Relaxed surfaces of YbNiH3 (Pm-3m)

Miller indices refer to the conventional cell with roughly a = 3.5 Å. A slab's termination, or an adsorbate's site, needn't be the most stable one. Unless it was free, the lattice is the bulk crystal's, which may come from another functional.

A (110) slab (9 H, 3 Ni and 3 Yb atoms), relaxed in RPBE:
15
Lattice="3.5555 0 0 0 5.0282 0 0 0 22.7823" pbc="T T F"
H 1.778 1.268 7.83
Yb 0 2.438 8.778
H 0 4.946 8.913
Ni 1.778 0.077 9.008
H 1.778 3.794 10.085
H 1.778 1.279 10.211
Ni 1.778 2.515 11.391
H 0 2.575 11.391
Yb 0 5.02 11.391
H 1.778 1.279 12.571
H 1.778 3.794 12.697
Ni 1.778 0.077 13.775
H 0 4.946 13.869
Yb 0 2.438 14.004
H 1.778 1.268 14.952

A (110) slab with H added as an adsorbate (19 H, 6 Ni and 6 Yb atoms), relaxed in RPBE with the first 18 atoms held:
31
Lattice="3.5555 5.0282 0 -3.5555 5.0282 0 0 0 22.7823" pbc="T T F"
H -1.778 6.297 6.58
H 1.778 6.297 6.58
Yb 0 2.438 7.528
Yb 0 7.466 7.528
H 0 4.946 7.663
H 0 9.974 7.663
Ni -1.778 5.105 7.758
Ni 1.778 5.105 7.758
H -1.778 3.794 8.835
H 1.778 3.794 8.835
H -1.778 6.307 8.961
H 1.778 6.307 8.961
Ni -1.778 2.515 10.141
Ni 1.778 2.515 10.141
H 0 2.575 10.141
Yb 0 5.02 10.141
H 0 7.603 10.141
Yb 0 10.048 10.141
H -1.778 6.351 11.343
H 1.778 3.805 11.354
H 1.778 6.245 11.382
H -1.778 3.771 11.454
Ni -1.778 5.092 12.492
H -3.477 4.989 12.562
H -0.078 4.989 12.562
Ni 1.778 5.048 12.613
Yb 0.044 2.478 12.797
Yb -0.044 7.506 12.797
H 1.778 3.786 13.661
H -1.778 6.188 13.708
H 1.778 6.377 13.673
